Relaxed structures from a DFT study of SiH4 adsorbed on a free monolayer of WS2

They can include metastable forms and reference structures, such as a clean host or a free molecule. Learned potentials proposed many of the starting structures, and made any amorphous part.

A slab (H4S32SiW16), relaxed in r2SCAN+rVV10 with the first atom held:
53
Lattice="12.6823 0 0 -6.3411 10.9832 0 0 0 20" pbc="T T F"
S 1.585 0.915 5
S 4.756 0.914 5
S 7.927 0.913 5.002
S 11.097 0.913 5.002
S 0 3.659 5.002
S 3.17 3.659 5.002
S 6.341 3.658 5.002
S 9.512 3.658 5.002
S -1.585 6.403 5
S 1.586 6.404 5.002
S 4.755 6.404 5.002
S 7.925 6.403 4.999
S 0.002 9.15 4.999
S -3.171 9.15 4.997
S 3.171 9.15 5.002
S 6.34 9.15 5
W 0 1.828 6.564
W 3.171 1.828 6.563
W 6.341 1.828 6.564
W 9.512 1.828 6.564
W -1.585 4.574 6.564
W 1.585 4.574 6.564
W 4.756 4.574 6.564
W 7.926 4.574 6.563
W -3.171 7.318 6.56
W 0 7.32 6.563
W 3.171 7.32 6.564
W 6.341 7.32 6.562
W -4.757 10.066 6.56
W -1.584 10.066 6.56
W 1.585 10.065 6.563
W 4.756 10.065 6.564
S 1.585 0.912 8.126
S 4.755 0.911 8.126
S 7.926 0.912 8.126
S 11.097 0.913 8.126
S 0 3.659 8.126
S 3.171 3.658 8.126
S 6.341 3.659 8.126
S 9.511 3.659 8.126
S -1.587 6.406 8.126
S 1.584 6.405 8.126
S 4.757 6.405 8.126
S 7.927 6.405 8.125
S -3.171 9.15 8.114
S -0.001 9.15 8.125
S 3.17 9.15 8.126
S 6.343 9.15 8.126
H -3.371 7.69 11.034
H -1.833 9.56 11.078
H -4.222 9.956 11.121
Si -3.136 9.052 11.571
H -3.118 9.001 13.053

A slab (H4S32SiW16), relaxed in r2SCAN+rVV10 with the first atom held:
53
Lattice="12.6823 0 0 -6.3411 10.9832 0 0 0 20" pbc="T T F"
S 1.585 0.915 5
S 4.754 0.916 5.001
S 7.923 0.915 4.999
S 11.095 0.915 4.997
S -0.001 3.663 4.999
S 3.169 3.661 5.001
S 6.339 3.661 5.001
S 9.509 3.663 4.998
S -1.587 6.408 5.001
S 1.583 6.407 5
S 4.754 6.407 5.001
S 7.924 6.408 5.001
S -3.172 9.153 5.001
S -0.002 9.153 5.001
S 3.168 9.152 4.998
S 6.34 9.152 5
W 0 1.832 6.56
W 3.169 1.831 6.564
W 6.34 1.831 6.563
W 9.509 1.832 6.559
W -1.587 4.576 6.562
W 1.583 4.577 6.563
W 4.754 4.577 6.563
W 7.925 4.577 6.562
W -3.173 7.323 6.563
W -0.002 7.322 6.563
W 3.169 7.322 6.562
W 6.339 7.323 6.563
W -4.758 10.068 6.563
W -1.587 10.068 6.564
W 1.584 10.069 6.562
W 4.753 10.067 6.56
S 1.582 0.916 8.125
S 4.754 0.916 8.126
S 7.927 0.916 8.125
S 11.095 0.916 8.115
S -0.003 3.66 8.125
S 3.168 3.662 8.126
S 6.34 3.661 8.125
S 9.51 3.661 8.124
S -1.587 6.406 8.125
S 1.584 6.407 8.125
S 4.754 6.408 8.125
S 7.924 6.407 8.125
S -3.173 9.153 8.126
S -0.001 9.153 8.125
S 3.169 9.153 8.124
S 6.338 9.154 8.126
H 9.899 1.926 10.985
H 4.122 10.554 11.045
H -0.482 1.241 11.297
Si 10.787 0.909 11.598
H 10.583 0.9 13.067
